Relaxed point defects in ZrSnO4 (Cmmm)

Each is one defect in a periodic cell, named by the atoms that it adds and removes. Nearby atoms may have rearranged, and its site needn't be the most stable one. Unless it was free, the lattice is the bulk crystal's, which may come from another functional.

One interstitial C atom (CO48Sn12Zr12, charge +3, atomic moments summing to 0.8 μB), loosely relaxed in r2SCAN:
73
Lattice="6.7989 -6.8659 0 6.7989 6.8659 0 6.7989 0 9.654" pbc="T T T"
O 6.903 -2.176 0.024
O 10.236 -1.26 0.035
Zr 10.155 3.364 0.035
O 6.72 4.697 0.054
O 3.09 -1.326 0.418
O 4.725 -3.48 1.618
Sn 6.781 -3.514 1.618
O 8.877 -3.532 1.616
C 2.665 -0.822 1.595
O 1.447 -0.26 1.6
O 5.615 -0.068 1.621
O 8.225 -0.007 1.616
O 12.324 0.033 1.625
Sn 10.269 0.075 1.626
Sn 4.038 1.071 1.62
O 4.648 3.068 1.622
Sn 6.771 3.342 1.618
O 8.813 3.269 1.61
O 9.882 5.523 2.759
O 6.906 -2.176 3.213
O 13.529 -2.168 3.183
O 10.229 -1.262 3.212
Zr 6.94 -0.086 3.245
O 6.745 2.033 3.243
O 13.633 2.044 3.242
Zr 10.148 3.375 3.197
Zr 10.031 -3.264 3.341
Zr 13.581 -0.062 3.284
O 10.213 1.33 3.254
O 10.131 -5.425 3.438
O 5.428 -0.104 4.743
O 11.509 3.523 4.75
Sn 13.553 -3.466 4.828
O 11.478 -3.37 4.824
O 12.269 -0.034 4.822
Sn 13.56 3.393 4.85
O 8.837 3.461 4.813
Sn 10.183 -6.789 4.904
O 8.822 -3.389 4.935
O 14.944 -0.066 4.863
O 8.165 -0.021 4.887
Sn 10.217 0.024 4.859
O 13.538 -2.141 6.439
Zr 6.754 -0.052 6.418
O 10.248 1.364 6.412
O 6.717 2.069 6.436
Zr 10.225 3.466 6.393
O 10.222 5.575 6.423
O 10.248 -5.498 6.492
Zr 10.225 -3.394 6.5
O 6.743 -2.141 6.45
O 10.222 -1.292 6.468
Zr 13.545 -0.052 6.473
O 13.512 2.069 6.454
Sn 13.561 -3.472 8.041
O 15.62 -3.383 7.959
O 8.135 -0.064 8.032
O 14.962 -0.023 8.004
Sn 17.011 0.017 8.037
Sn 10.175 0.058 8.004
O 11.51 -3.343 8.138
O 12.227 -0.108 8.146
O 19.061 -0.037 8.059
Sn 13.552 3.401 8.063
O 11.479 3.502 8.063
O 15.635 3.457 8.08
Zr 16.837 -3.266 9.549
O 10.142 1.447 9.451
O 13.624 -4.822 9.649
Zr 13.733 -0.087 9.644
O 17.021 1.322 9.641
O 13.538 2.032 9.648
Zr 13.56 6.806 9.604

One interstitial C atom (CO96Sn24Zr24, charge +4), relaxed in r2SCAN:
145
Lattice="-13.5979 0 0 -6.7989 -6.8659 9.654 -6.7989 6.8659 9.654" pbc="T T T"
Zr -13.555 -0.008 0.021
Zr -6.883 -0.051 0.084
O -12.261 -0.005 1.619
Sn -10.212 0.013 1.603
O -8.135 -0.015 1.623
O -5.473 -0.041 1.596
O -1.338 0.022 1.598
Sn -3.403 0.018 1.662
O -13.596 -2.101 3.194
O -6.8 -2.123 3.248
O -10.2 -1.332 3.194
O -3.398 -1.309 3.248
Zr -13.62 -0.008 3.217
O -10.188 1.324 3.219
O -3.38 1.347 3.246
O -13.579 2.099 3.172
O -6.779 2.085 3.227
Zr -6.771 -0.017 3.264
O -15.643 -3.424 4.827
Sn -13.584 -3.386 4.798
O -4.737 -3.439 4.85
Sn -16.988 0.02 4.85
O -14.922 0.038 4.845
O -12.265 0.023 4.832
Sn -10.212 -0.046 4.798
O -8.152 -0.007 4.826
O -5.46 0.007 4.85
Sn -13.518 3.359 4.763
O -11.477 3.361 4.849
Zr -9.996 3.235 6.326
Zr -16.985 -3.417 6.443
Zr -10.198 -3.417 6.443
O -13.586 -2.093 6.436
O -6.816 -2.12 6.444
O -16.98 -1.313 6.444
O -10.209 -1.338 6.436
Zr -13.597 -0.014 6.444
Zr -6.811 -0.015 6.443
O -16.986 1.345 6.442
O -6.867 2.117 6.426
Zr -17.018 3.443 6.428
O -10.224 1.275 6.45
O -13.538 2.199 6.478
O -11.649 3.955 7.945
O -18.322 -3.448 8.035
O -15.632 -3.432 8.039
O -11.533 -3.427 8.048
Sn -6.798 -3.447 8.042
O -19.072 0.016 8.035
Sn -16.998 0.015 8.043
O -12.262 -0.005 8.048
O -8.164 0 8.039
O -18.333 3.437 8.037
Sn -6.792 3.437 8.04
O -15.681 3.487 8.033
O -8.904 3.472 8.03
O -8.876 -3.475 8.054
Sn -13.585 -3.396 8.066
O -14.92 0.044 8.055
Sn -10.211 -0.036 8.066
Sn -13.721 3.322 8.154
O -16.963 -5.547 9.64
O -13.538 -4.817 9.611
O -6.792 -4.77 9.641
Zr -16.98 -3.432 9.625
O -6.801 -2.107 9.637
O -16.995 -1.325 9.637
Zr -6.817 -0.001 9.625
O -17.004 1.337 9.642
O -10.257 1.385 9.611
O -6.832 2.115 9.64
O -10.284 -5.51 9.703
Zr -10.207 -3.38 9.672
O -13.575 -2.137 9.686
O -10.221 -1.295 9.685
Zr -13.589 -0.052 9.672
O -13.512 2.078 9.703
Zr -17.039 3.442 9.674
Zr -10.113 3.484 9.738
O -13.656 4.718 9.675
O -6.81 4.749 9.652
O -16.986 5.551 9.652
O -10.14 5.582 9.675
Sn -20.383 -3.429 11.229
O -18.321 -3.437 11.237
O -8.839 -3.418 11.248
O -19.072 0.005 11.236
Sn -17.01 -0.003 11.229
O -14.957 -0.015 11.248
O -11.523 3.474 11.25
O -15.638 -3.454 11.251
Sn -13.568 -3.483 11.272
O -11.505 -3.433 11.3
O -12.291 0.001 11.3
O -8.158 0.023 11.251
Sn -10.228 0.051 11.272
Sn -20.382 3.421 11.257
O -18.334 3.439 11.272
O -15.658 3.412 11.251
Sn -13.594 3.417 11.316
O -8.861 3.449 11.277
Zr -17.007 -3.43 12.804
Zr -20.386 -0.002 12.804
O -17.016 1.335 12.826
Zr -10.124 -3.402 12.871
O -20.334 -2.118 12.881
O -13.597 -2.128 12.864
O -17.06 -1.314 12.88
O -10.199 -1.304 12.864
Zr -13.671 -0.03 12.871
O -10.218 1.349 12.881
O -20.407 2.11 12.873
O -13.617 2.086 12.9
Zr -16.974 3.442 12.87
Zr -10.226 3.451 12.918
O -15.619 -3.397 14.434
O -21.774 -0.034 14.434
Sn -17.076 0.074 14.417
O -22.358 -3.351 14.539
Sn -13.531 -3.435 14.466
O -11.487 -3.427 14.46
O -15.035 -0.081 14.539
O -12.309 -0.004 14.46
Sn -10.265 0.003 14.466
O -19.118 0.072 14.503
O -18.33 3.411 14.485
O -15.673 3.394 14.499
Sn -13.606 3.414 14.504
Zr -20.599 0.199 15.981
O -13.594 -2.123 16.081
O -23.799 -1.31 16.081
Zr -13.577 -0.009 16.083
O -17.057 1.235 16.132
O -23.728 1.317 16.08
O -13.609 2.088 16.096
O -20.37 2.159 16.104
O -19.903 -1.957 16.184
O -17.49 -1.475 16.183
C -18.697 -1.716 16.875
O -18.945 -0.521 17.6
O -14.913 -0.053 17.687
O -25.859 -0.003 17.691
Sn -23.802 -0.003 17.695
O -21.69 -0.039 17.684
Sn -16.873 0.112 17.809

One interstitial N atom (NO48Sn12Zr12, charge -3), loosely relaxed in r2SCAN:
73
Lattice="6.7989 -6.8659 0 6.7989 6.8659 0 6.7989 0 9.654" pbc="T T T"
O 6.838 -4.729 0.034
O 3.376 1.32 0.02
O 10.177 1.34 0.023
Zr 10.191 3.429 0.002
O 6.676 2.148 0.052
O 4.719 -3.397 1.615
Sn 6.78 -3.38 1.608
O 8.842 -3.403 1.604
O 1.306 -0.01 1.645
Sn 3.361 -0.014 1.646
O 8.106 -0.002 1.553
Sn 10.161 -0.018 1.586
O 12.216 -0.009 1.559
O 4.716 3.475 1.613
Sn 6.781 3.492 1.61
O 8.847 3.471 1.603
O 5.416 -0.002 1.67
O 10.159 -5.53 3.206
Zr 10.177 -3.449 3.217
O 13.566 -2.1 3.249
O 10.155 -1.303 3.24
Zr 6.876 0.027 3.229
Zr 13.462 0.02 3.233
O 10.154 1.315 3.2
O 6.879 2.149 3.173
O 13.507 2.143 3.168
Zr 10.168 3.412 3.241
O 10.178 5.523 3.242
O 6.805 -2.1 3.251
O 5.456 0.296 4.619
O 14.866 0.263 4.636
O 8.862 -3.486 4.812
O 11.515 -3.435 4.797
Sn 6.784 3.369 4.841
O 8.85 3.444 4.829
O 11.523 3.396 4.791
Sn 13.591 3.372 4.84
O 8.08 -0.019 4.88
O 12.254 -0.023 4.875
Sn 16.978 -0.041 4.897
Sn 10.171 0.063 4.88
O 11.508 5.588 6.3
O 10.294 -5.476 6.442
Zr 10.193 -3.407 6.436
O 7.06 -2.193 6.444
O 13.425 -2.174 6.432
O 10.17 -1.318 6.439
Zr 6.477 -0.16 6.415
Zr 13.889 -0.127 6.44
O 10.172 1.408 6.438
O 6.728 2.052 6.44
O 13.604 2.058 6.437
Zr 10.217 3.872 6.431
N 15.944 -1.114 6.473
Sn 13.589 -3.491 8.029
O 8.07 -0.009 7.995
O 12.246 -0.03 7.992
Sn 16.929 -0.011 8.01
Sn 10.161 0.065 7.996
Sn 13.6 3.368 8.037
O 11.519 -3.43 8.071
O 15.653 -3.441 8.052
O 15.668 3.374 8.068
O 11.528 3.467 8.063
O 19.015 0.166 8.218
O 14.84 0.311 8.249
O 13.566 -2.1 9.625
O 10.165 -1.298 9.64
O 16.954 -1.34 9.648
Zr 6.856 0.017 9.634
Zr 13.439 0.021 9.646
Zr 10.177 3.418 9.631
O 13.615 4.762 9.626

One interstitial N atom (NO48Sn12Zr12, charge -2, atomic moments summing to 0.8 μB), loosely relaxed in r2SCAN:
73
Lattice="6.7989 -6.8659 0 6.7989 6.8659 0 6.7989 0 9.654" pbc="T T T"
O 6.788 -4.721 -0.001
O 6.778 -2.071 0.012
O 10.087 -1.286 0.03
Zr 0.057 0.036 0.009
O 6.965 4.821 0.069
O 3.099 1.296 0.205
O 4.733 -3.402 1.602
Sn 6.808 -3.404 1.601
O 8.858 -3.385 1.629
Sn 3.342 -0.047 1.647
O 5.416 0.033 1.562
Sn 10.16 0.027 1.578
O 12.234 0.029 1.567
O 8.09 0.056 1.637
O 4.762 3.444 1.585
O 8.878 3.436 1.642
Sn 6.819 3.464 1.613
O 1.276 -0.043 1.707
O 10.209 -5.545 3.244
Zr 10.211 -3.446 3.164
O 6.754 -2.084 3.203
O 13.554 -2.084 3.228
O 10.218 -1.322 3.184
Zr 6.695 0.023 3.206
Zr 13.495 0.023 3.225
O 10.209 1.32 3.189
O 6.77 2.134 3.218
O 13.569 2.135 3.214
O 10.218 5.543 3.248
Zr 10.21 3.42 3.266
O 8.074 -0.043 4.723
Sn 6.818 -3.401 4.819
O 8.878 -3.429 4.79
O 11.531 -3.402 4.83
Sn 13.607 -3.404 4.83
Sn 10.142 -0.048 4.786
O 14.889 0.056 4.794
O 11.561 3.443 4.846
O 8.858 3.482 4.803
O 5.434 0.029 4.865
O 12.215 0.034 4.871
Sn 16.959 0.027 4.854
O 9.894 1.296 6.225
Zr 10.183 -3.38 6.434
O 13.577 -2.07 6.418
O 6.963 -2.045 6.362
Zr 6.857 0.037 6.422
Zr 13.606 0.036 6.443
O 6.788 2.144 6.432
O 13.594 2.155 6.442
O 10.084 5.579 6.402
O 10.187 -5.509 6.456
O 10.183 -1.288 6.462
Zr 10.267 3.383 6.525
O 11.528 -3.408 8.043
Sn 13.585 -3.381 8.042
O 15.602 -3.341 8.043
O 12.286 -0.095 8.042
O 8.146 0.048 8.043
O 14.93 0.048 8.043
Sn 17.02 -0.03 8.043
O 19.095 0.017 8.042
Sn 10.229 0.218 8.042
O 11.098 2.202 8.04
Sn 13.572 3.533 8.042
O 15.646 3.453 8.043
N 11.611 4.177 8.045
O 10.185 -1.288 9.625
Zr 13.605 0.036 9.642
O 16.987 1.356 9.629
O 13.592 2.155 9.644
Zr 10.267 3.382 9.56
Zr 10.183 -3.379 9.651

One interstitial N atom (NO48Sn12Zr12, charge +2, atomic moments summing to 0.8 μB), loosely relaxed in r2SCAN:
73
Lattice="6.7989 -6.8659 0 6.7989 6.8659 0 6.7989 0 9.654" pbc="T T T"
O 6.799 -4.791 0.011
O 3.44 -1.288 0.011
Zr 0.107 -0.034 0.022
Zr 10.138 3.514 0.037
Zr 6.749 -0.028 0.086
O 10.168 1.407 0.147
O 4.72 -3.374 1.632
Sn 6.78 -3.444 1.599
O 8.847 -3.402 1.566
O 1.383 -0.017 1.622
Sn 3.42 0.033 1.606
O 5.475 -0.022 1.618
O 8.132 -0.038 1.628
O 12.292 -0.001 1.579
O 4.727 3.435 1.599
Sn 6.785 3.412 1.615
Sn 10.21 0.007 1.665
O 8.849 3.469 1.663
O 10.201 -5.506 3.167
Zr 10.15 -3.412 3.201
O 6.813 -2.133 3.229
O 13.58 -2.124 3.224
O 10.207 -1.323 3.229
Zr 13.616 -0.018 3.175
O 6.804 2.067 3.211
O 13.592 2.095 3.214
Zr 10.201 3.478 3.242
Zr 6.797 -0.043 3.252
O 10.207 1.346 3.258
O 10.213 5.594 3.251
Sn 10.195 -6.732 4.774
O 11.499 -3.54 4.76
O 8.158 -0.022 4.807
Sn 10.194 -0.024 4.809
O 12.247 -0.012 4.764
O 14.94 0.026 4.82
Sn 6.764 3.387 4.808
Sn 13.609 3.392 4.837
O 8.875 -3.463 4.863
O 5.438 -0.065 4.891
O 8.846 3.502 4.89
O 11.523 3.489 4.887
Zr 13.462 -0.078 6.332
Zr 10.276 -3.388 6.432
O 13.198 -2.207 6.409
O 6.833 -2.143 6.437
O 10.245 -1.309 6.446
Zr 6.901 -0.046 6.431
O 10.242 1.273 6.427
O 13.576 2.039 6.445
O 6.835 2.058 6.419
O 10.271 -5.557 6.464
Zr 10.195 3.265 6.453
O 16.639 -1.241 6.733
N 15.341 -1.125 7.111
Sn 13.561 -3.497 8.036
O 15.642 -3.496 8.041
O 15.193 -0.109 8.023
O 8.207 -0.015 8.046
O 19.191 -0.034 8.041
Sn 13.615 3.397 8.034
O 15.682 3.415 8.022
O 11.535 3.476 8.017
O 11.499 -3.586 8.121
Sn 10.253 0.008 8.07
O 12.328 -0.001 8.056
Sn 17.283 0.277 8.213
Zr 17.006 -3.364 9.65
O 13.599 -2.115 9.606
O 10.254 1.35 9.648
O 13.647 2.063 9.639
O 13.64 4.723 9.649
O 17.068 -1.239 9.651

One interstitial N atom (NO96Sn24Zr24, charge -1), loosely relaxed in r2SCAN:
145
Lattice="-13.5979 0 0 -6.7989 -6.8659 9.654 -6.7989 6.8659 9.654" pbc="T T T"
N -12.137 -0.466 1.609
Sn -10.092 -0.101 1.609
O -1.361 -0.061 1.61
O -8.072 -0.01 1.609
O -5.441 0.003 1.608
Sn -3.386 -0.01 1.609
O -12.524 0.96 1.606
O -13.668 -2.116 3.245
O -6.789 -2.111 3.222
O -3.42 -1.331 3.227
Zr -13.557 0.044 3.178
Zr -6.759 -0.001 3.232
O -10.171 1.291 3.197
O -3.393 1.326 3.218
O -6.794 2.107 3.218
O -10.029 -1.374 3.286
O -13.771 2.188 3.289
Sn -13.611 -3.418 4.819
Sn -16.968 -0.001 4.827
O -14.922 -0.007 4.833
O -12.237 0.01 4.817
Sn -10.173 -0.005 4.825
O -8.102 0.029 4.835
O -5.438 0.007 4.838
O -11.547 3.422 4.813
O -8.871 3.423 4.824
O -4.75 3.43 4.821
Zr -17.016 -3.438 6.441
Zr -10.225 -3.433 6.431
O -13.595 -2.105 6.441
O -6.793 -2.094 6.421
O -16.996 -1.33 6.439
O -10.196 -1.322 6.434
Zr -13.587 0.009 6.408
Zr -6.783 0.017 6.442
O -16.997 1.321 6.437
O -10.191 1.321 6.433
O -13.596 2.121 6.435
O -6.791 2.12 6.443
Zr -17.025 3.433 6.44
Zr -10.217 3.428 6.431
O -15.669 -3.444 8.047
Sn -13.607 -3.429 8.044
O -8.895 -3.371 8.015
Sn -6.825 -3.391 8.034
Sn -16.984 -0.009 8.046
O -14.921 0.001 8.037
O -12.257 0.003 8.042
Sn -10.193 -0.002 8.044
O -8.127 0.008 8.042
O -15.66 3.393 8.024
Sn -13.602 3.426 8.046
O -11.541 3.426 8.045
O -8.879 3.412 8.028
O -18.346 -3.444 8.058
O -11.548 -3.437 8.05
O -19.049 0.005 8.051
O -18.34 3.44 8.064
Sn -6.812 3.447 8.053
O -6.976 -4.678 9.583
O -16.981 -1.342 9.648
Zr -13.593 -0.002 9.648
O -6.872 4.75 9.626
O -13.589 4.755 9.649
O -16.826 5.492 9.585
O -10.217 5.535 9.644
Zr -20.358 -6.824 9.693
O -16.969 -5.575 9.674
O -10.191 -5.541 9.653
O -13.593 -4.759 9.653
Zr -17.007 -3.464 9.66
Zr -10.192 -3.434 9.651
O -20.398 -2.078 9.659
O -13.604 -2.111 9.655
O -10.203 -1.321 9.653
Zr -20.392 0.016 9.662
O -16.985 1.306 9.658
O -10.198 1.323 9.652
O -20.393 2.119 9.665
O -13.596 2.106 9.657
Zr -16.981 3.417 9.651
Zr -10.191 3.433 9.652
Sn -20.413 -3.439 11.263
O -18.344 -3.383 11.262
O -15.662 -3.445 11.263
Sn -13.597 -3.437 11.263
O -11.538 -3.43 11.262
O -8.884 -3.386 11.264
O -19.049 0.006 11.262
Sn -16.988 -0.028 11.262
O -14.925 -0.008 11.263
O -12.259 -0.001 11.263
Sn -10.196 -0.001 11.263
O -8.136 0.012 11.263
O -15.648 3.412 11.263
Sn -13.591 3.433 11.263
O -11.534 3.429 11.262
O -8.873 3.424 11.263
Sn -20.397 3.483 11.263
O -18.323 3.475 11.262
Zr -17.008 -3.464 12.865
Zr -10.194 -3.434 12.874
O -20.398 -2.077 12.867
O -13.604 -2.111 12.87
O -16.982 -1.342 12.877
O -10.204 -1.321 12.873
Zr -20.391 0.017 12.863
Zr -13.592 -0.002 12.877
O -16.986 1.306 12.867
O -10.199 1.323 12.873
O -20.392 2.12 12.861
O -13.595 2.106 12.868
Zr -16.983 3.417 12.874
Zr -10.193 3.433 12.873
O -22.493 -3.371 14.509
Sn -20.424 -3.39 14.493
Sn -13.608 -3.429 14.481
Sn -23.791 -0.002 14.481
O -21.725 0.008 14.483
O -19.049 0.006 14.474
Sn -16.984 -0.009 14.479
O -14.921 0 14.488
O -12.257 0.002 14.484
O -22.477 3.412 14.497
O -18.34 3.44 14.462
O -15.66 3.391 14.5
Sn -13.602 3.425 14.479
O -11.541 3.425 14.481
O -20.391 -2.093 16.105
O -13.596 -2.106 16.085
O -23.794 -1.322 16.092
O -16.996 -1.33 16.086
Zr -20.38 0.019 16.083
Zr -13.588 0.009 16.118
O -23.79 1.321 16.093
O -16.997 1.321 16.088
O -20.389 2.121 16.081
O -13.596 2.121 16.091
O -25.835 0.01 17.709
Sn -23.772 -0.005 17.701
O -21.7 0.03 17.689
O -19.036 0.007 17.688
Sn -16.969 -0.001 17.698
O -14.922 -0.007 17.692
Zr -20.359 -0.001 19.292

One interstitial N atom (NO96Sn24Zr24, charge +1), loosely relaxed in r2SCAN:
145
Lattice="-13.5979 0 0 -6.7989 -6.8659 9.654 -6.7989 6.8659 9.654" pbc="T T T"
Zr -13.51 -0.006 0.033
Zr -6.849 -0.005 0.058
O -12.235 -0.003 1.641
Sn -10.188 0.02 1.617
O -8.123 -0.001 1.63
O -5.457 -0.009 1.613
O -1.312 -0.009 1.599
Sn -3.386 -0.013 1.658
O -13.594 -2.124 3.229
O -6.79 -2.106 3.211
O -10.183 -1.319 3.205
Zr -13.606 -0.023 3.235
O -10.188 1.341 3.24
O -3.427 1.316 3.233
O -13.582 2.088 3.199
O -6.808 2.114 3.229
O -3.388 -1.325 3.251
Zr -6.758 0.002 3.25
O -8.858 -3.422 4.83
Sn -6.794 -3.427 4.824
O -4.733 -3.434 4.835
O -14.926 -0.001 4.835
O -12.248 -0.019 4.831
Sn -10.192 -0.029 4.811
O -8.133 -0.01 4.823
O -15.708 3.321 4.76
Sn -13.646 3.387 4.801
Sn -16.988 0.011 4.853
O -5.456 0 4.85
O -4.748 3.444 4.857
Zr -16.985 -3.431 6.441
Zr -10.186 -3.395 6.438
O -13.591 -2.132 6.434
O -6.811 -2.11 6.441
O -16.989 -1.325 6.447
Zr -13.592 -0.023 6.444
Zr -6.806 0.001 6.446
O -16.991 1.332 6.449
O -10.181 1.287 6.426
O -13.581 2.078 6.425
O -6.841 2.113 6.438
Zr -16.936 3.448 6.436
O -10.191 -1.314 6.452
Zr -10.219 3.292 6.46
Sn -13.594 -3.454 8.038
O -18.331 -3.44 8.048
O -11.525 -3.445 8.049
Sn -6.797 -3.435 8.047
O -19.066 0.001 8.041
Sn -16.996 0.008 8.047
O -14.928 -0.007 8.049
O -8.148 0.003 8.046
O -18.328 3.439 8.024
Sn -13.603 3.43 8.019
Sn -6.792 3.442 8.042
O -8.871 3.5 8.023
O -8.866 -3.461 8.063
O -15.66 -3.446 8.059
O -12.255 -0.007 8.054
Sn -10.203 0.007 8.071
O -11.532 3.25 8.062
O -15.676 3.374 8.095
O -13.604 -2.121 9.649
O -6.81 -2.109 9.649
O -16.999 -1.326 9.649
Zr -6.802 0.004 9.647
O -6.81 2.116 9.644
O -13.564 4.766 9.622
O -16.972 -5.54 9.662
O -20.387 -4.765 9.656
O -13.579 -4.779 9.65
Zr -17.005 -3.426 9.663
Zr -10.204 -3.36 9.673
O -10.211 -1.295 9.673
Zr -13.601 0.002 9.659
O -17.014 1.322 9.658
O -10.182 1.343 9.667
O -13.61 2.107 9.654
Zr -17.025 3.431 9.652
Zr -10.202 3.468 9.658
O -20.37 4.759 9.66
O -16.979 5.551 9.665
O -10.16 5.598 9.652
O -10.166 -5.473 9.77
O -11.561 -3.422 11.248
O -19.062 -0.005 11.247
Sn -17.005 -0.002 11.249
O -8.146 0.001 11.246
Sn -20.41 -3.434 11.258
O -18.339 -3.423 11.276
O -15.675 -3.428 11.288
Sn -13.616 -3.431 11.264
O -8.877 -3.407 11.281
O -14.945 -0.01 11.26
O -12.279 0.006 11.284
Sn -10.21 0.029 11.28
Sn -20.402 3.427 11.266
O -18.338 3.432 11.282
Sn -13.598 3.43 11.252
O -8.867 3.446 11.261
O -15.659 3.453 11.254
O -11.533 3.458 11.261
Zr -20.404 -0.011 12.836
O -16.969 1.345 12.842
Zr -17.026 -3.407 12.888
Zr -10.255 -3.433 12.874
O -20.405 -2.122 12.869
O -13.609 -2.107 12.878
O -17.009 -1.298 12.889
O -10.209 -1.319 12.871
Zr -13.637 -0.002 12.87
O -10.199 1.334 12.881
O -20.407 2.1 12.861
O -13.616 2.108 12.874
Zr -16.984 3.447 12.864
Zr -10.196 3.435 12.881
O -21.737 -0.002 14.431
O -19.058 0.052 14.429
O -18.362 -3.379 14.531
O -15.691 -3.356 14.527
Sn -13.609 -3.421 14.492
O -14.966 -0.056 14.543
O -12.26 0.01 14.452
Sn -10.196 0 14.476
Sn -17.017 0.087 14.453
O -22.457 3.423 14.484
Sn -20.389 3.399 14.486
O -18.32 3.411 14.486
O -20.807 -2.197 16.017
Zr -20.436 -0.065 16.019
O -13.585 -2.097 16.096
O -23.788 -1.316 16.086
Zr -13.508 0.003 16.084
O -23.777 1.318 16.09
O -16.928 1.33 16.117
O -20.384 2.073 16.094
O -13.588 2.108 16.088
O -17.417 -1.237 16.33
N -18.771 -1.182 16.836
O -25.812 0.005 17.707
Sn -23.753 0 17.702
O -21.686 -0.009 17.709
O -18.88 0.017 17.715
O -14.841 -0.016 17.7
Sn -16.786 0.21 17.833

One interstitial N atom (NO96Sn24Zr24, charge +3), loosely relaxed in r2SCAN:
145
Lattice="-13.5979 0 0 -6.7989 -6.8659 9.654 -6.7989 6.8659 9.654" pbc="T T T"
Zr -13.472 -0.008 0.05
Zr -6.92 -0.026 0.135
Sn -10.207 0.04 1.622
O -5.472 -0.037 1.605
O -1.32 0.023 1.587
O -12.238 -0.001 1.668
O -8.143 0.014 1.659
Sn -3.395 -0.002 1.68
O -13.609 -2.114 3.229
O -6.806 -2.106 3.222
O -10.179 -1.31 3.197
Zr -13.633 -0.005 3.243
O -3.433 1.329 3.248
O -10.201 1.353 3.249
O -13.577 2.108 3.222
O -6.799 2.107 3.23
O -3.39 -1.313 3.262
Zr -6.745 -0.001 3.285
Sn -6.803 -3.434 4.832
O -4.738 -3.423 4.841
O -14.931 0.015 4.85
O -12.255 -0.025 4.831
Sn -10.203 -0.044 4.801
O -8.144 -0.004 4.827
O -15.682 3.382 4.803
Sn -13.618 3.417 4.826
Sn -16.989 0.02 4.861
O -5.46 -0.004 4.868
Zr -16.993 -3.419 6.445
Zr -10.2 -3.384 6.439
O -13.592 -2.138 6.439
O -6.843 -2.115 6.45
O -16.986 -1.318 6.448
Zr -13.594 -0.026 6.446
O -10.212 1.246 6.437
O -17.009 1.342 6.447
O -13.556 2.097 6.437
O -6.853 2.116 6.438
Zr -10.151 3.202 6.42
Zr -16.984 3.449 6.435
O -10.186 -1.328 6.454
Zr -6.817 -0.005 6.457
O -18.335 -3.437 8.046
Sn -13.6 -3.449 8.05
O -19.075 0.002 8.042
Sn -17 0.018 8.039
O -14.929 0.011 8.046
O -8.166 0.011 8.047
Sn -13.659 3.398 8.039
Sn -6.797 3.443 8.046
O -18.342 3.465 8.03
O -11.562 3.514 8.022
O -8.885 3.478 8.025
O -15.658 -3.456 8.055
O -8.884 -3.539 8.073
O -11.532 -3.441 8.051
Sn -6.803 -3.445 8.052
O -12.254 -0.021 8.053
Sn -10.212 -0.013 8.083
O -15.695 3.39 8.075
O -13.553 -4.805 9.64
Zr -17.006 -3.418 9.649
O -16.992 -1.322 9.632
Zr -6.819 0.005 9.629
O -17.02 1.336 9.64
O -10.219 1.376 9.644
O -13.599 4.767 9.624
O -10.137 5.641 9.64
O -16.977 -5.534 9.661
O -20.367 -4.766 9.667
Zr -10.224 -3.329 9.693
O -13.604 -2.129 9.657
O -6.835 -2.109 9.651
O -10.197 -1.278 9.69
Zr -13.601 -0.012 9.651
O -13.575 2.108 9.657
O -6.817 2.119 9.651
Zr -17.035 3.443 9.654
Zr -10.186 3.503 9.679
O -20.39 4.764 9.659
O -16.959 5.57 9.664
O -10.282 -5.453 9.793
O -19.053 -0.011 11.219
Sn -16.998 0.002 11.211
O -14.95 0 11.249
O -15.661 3.451 11.246
Sn -20.412 -3.434 11.266
O -18.338 -3.404 11.272
O -15.675 -3.432 11.282
Sn -13.611 -3.441 11.27
O -11.557 -3.402 11.275
O -8.875 -3.416 11.276
O -12.284 0.006 11.28
O -8.137 0.025 11.268
Sn -10.213 0.059 11.281
Sn -20.402 3.435 11.27
Sn -13.599 3.43 11.264
O -18.343 3.463 11.272
O -11.533 3.495 11.256
O -8.872 3.455 11.266
Zr -20.348 -0.01 12.794
O -17.02 1.376 12.78
Zr -17.029 -3.392 12.871
Zr -10.219 -3.416 12.884
O -20.391 -2.105 12.881
O -13.632 -2.106 12.878
O -17.023 -1.265 12.887
O -10.212 -1.303 12.863
Zr -13.646 -0.005 12.853
O -10.235 1.355 12.876
O -20.369 2.095 12.872
O -13.617 2.106 12.875
Zr -10.205 3.449 12.896
Zr -16.985 3.482 12.851
O -21.779 0.04 14.358
O -12.283 0.001 14.444
Sn -17.01 0.174 14.376
O -18.332 -3.364 14.548
O -15.681 -3.379 14.512
Sn -13.598 -3.42 14.487
O -11.545 -3.401 14.501
O -19.059 -0.022 14.545
O -14.993 -0.024 14.539
Sn -10.25 0.012 14.457
O -22.452 3.414 14.487
Sn -20.388 3.414 14.482
O -18.321 3.401 14.487
O -15.672 3.407 14.486
Zr -20.655 -0.015 15.946
O -20.692 -2.124 16.073
O -13.607 -2.095 16.096
O -23.735 -1.296 16.078
Zr -13.507 0.004 16.075
O -23.751 1.316 16.08
O -16.998 1.286 16.123
O -20.377 2.052 16.112
O -13.586 2.102 16.088
O -17.153 -1.298 16.391
N -18.43 -1.357 16.667
O -18.755 -0.413 17.501
O -25.808 -0.006 17.694
Sn -23.768 0.012 17.702
O -21.667 0.029 17.719
O -14.791 0.024 17.715
Sn -16.687 0.31 17.881
